Relaxed structures: RbIF

In RbIF, a fraction x of the I atoms was replaced by Br. Every composition used one cell of 12 atoms with 4 of these sites, and the atoms and the lattice relaxed.

RbIF (Fmmm), relaxed in HSE06 (VASP):
{"group": "Fmmm", "cell": {"a": 5.966, "b": 5.969, "c": 21.008}, "sites": [["F", "8i", 0, 0, 0.3104], ["I", "8i", 0, 0, 0.4355], ["Rb", "8i", 0, 0, 0.1796]]}

RbIF (started in Fmmm), relaxed in PBEsol (VASP):
{"group": "I4/mmm", "cell": {"a": 4.152, "c": 20.63}, "sites": [["F", "4e", 0, 0, 0.3094], ["I", "4e", 0, 0, 0.4334], ["Rb", "4e", 0, 0, 0.1776]]}

RbIF (started in Fmmm), relaxed in r2SCAN (VASP):
{"group": "I4/mmm", "cell": {"a": 4.175, "c": 20.955}, "sites": [["F", "4e", 0, 0, 0.3095], ["I", "4e", 0, 0, 0.4345], ["Rb", "4e", 0, 0, 0.179]]}

Rb4I3BrF4 (Amm2), relaxed in PBEsol (VASP):
{"group": "Amm2", "cell": {"a": 5.815, "b": 5.817, "c": 20.436}, "sites": [["Br", "2a", 0, 0, 0.4365], ["F", "2a", 0, 0, 0.3069], ["F", "2a", 0, 0, 0.6814], ["F", "2b", 0.5, 0, 0.1925], ["F", "2b", 0.5, 0, 0.8098], ["I", "2a", 0, 0, 0.5621], ["I", "2b", 0.5, 0, 0.0694], ["I", "2b", 0.5, 0, 0.9354], ["Rb", "2a", 0, 0, 0.1776], ["Rb", "2a", 0, 0, 0.824], ["Rb", "2b", 0.5, 0, 0.3265], ["Rb", "2b", 0.5, 0, 0.6779]]}

Rb2IBrF2 (Cmcm), relaxed in PBEsol (VASP):
{"group": "Cmcm", "cell": {"a": 5.754, "b": 20.124, "c": 5.76}, "sites": [["Br", "4c", 0, 0.3173, 0.25], ["F", "4c", 0, 0.0684, 0.25], ["F", "4c", 0, 0.4449, 0.25], ["I", "4c", 0, 0.1901, 0.25], ["Rb", "4c", 0, 0.0737, 0.75], ["Rb", "4c", 0, 0.4229, 0.75]]}

Rb2IBrF2 (Cmcm), relaxed in r2SCAN (VASP):
{"group": "Cmcm", "cell": {"a": 5.779, "b": 20.429, "c": 5.781}, "sites": [["Br", "4c", 0, 0.3156, 0.25], ["F", "4c", 0, 0.0691, 0.25], ["F", "4c", 0, 0.4456, 0.25], ["I", "4c", 0, 0.1905, 0.25], ["Rb", "4c", 0, 0.0718, 0.75], ["Rb", "4c", 0, 0.4237, 0.75]]}

Rb4IBr3F4 (Amm2), relaxed in PBEsol (VASP):
{"group": "Amm2", "cell": {"a": 5.727, "b": 5.74, "c": 19.773}, "sites": [["Br", "2a", 0, 0, 0.4335], ["Br", "2b", 0.5, 0, 0.0629], ["Br", "2b", 0.5, 0, 0.9421], ["F", "2a", 0, 0, 0.3049], ["F", "2a", 0, 0, 0.685], ["F", "2b", 0.5, 0, 0.1861], ["F", "2b", 0.5, 0, 0.816], ["I", "2a", 0, 0, 0.5627], ["Rb", "2a", 0, 0, 0.1721], ["Rb", "2a", 0, 0, 0.8294], ["Rb", "2b", 0.5, 0, 0.3279], ["Rb", "2b", 0.5, 0, 0.6776]]}

Rb4IBr3F4 (Amm2), relaxed in r2SCAN (VASP):
{"group": "Amm2", "cell": {"a": 5.742, "b": 5.755, "c": 20.08}, "sites": [["Br", "2a", 0, 0, 0.4349], ["Br", "2b", 0.5, 0, 0.0624], ["Br", "2b", 0.5, 0, 0.9439], ["F", "2a", 0, 0, 0.3042], ["F", "2a", 0, 0, 0.6837], ["F", "2b", 0.5, 0, 0.1864], ["F", "2b", 0.5, 0, 0.8159], ["I", "2a", 0, 0, 0.562], ["Rb", "2a", 0, 0, 0.173], ["Rb", "2a", 0, 0, 0.8276], ["Rb", "2b", 0.5, 0, 0.3268], ["Rb", "2b", 0.5, 0, 0.6792]]}

RbBrF (Fmmm), relaxed in HSE06 (VASP):
{"group": "Fmmm", "cell": {"a": 5.776, "b": 5.777, "c": 19.817}, "sites": [["Br", "8i", 0, 0, 0.441], ["F", "8i", 0, 0, 0.3143], ["Rb", "8i", 0, 0, 0.1742]]}

RbBrF (started in Fmmm), relaxed in PBEsol (VASP):
{"group": "I4/mmm", "cell": {"a": 4.031, "c": 19.346}, "sites": [["Br", "4e", 0, 0, 0.4383], ["F", "4e", 0, 0, 0.3129], ["Rb", "4e", 0, 0, 0.1712]]}

RbBrF (started in Fmmm), relaxed in r2SCAN (VASP):
{"group": "I4/mmm", "cell": {"a": 4.04, "c": 19.633}, "sites": [["Br", "4e", 0, 0, 0.4394], ["F", "4e", 0, 0, 0.3129], ["Rb", "4e", 0, 0, 0.1725]]}
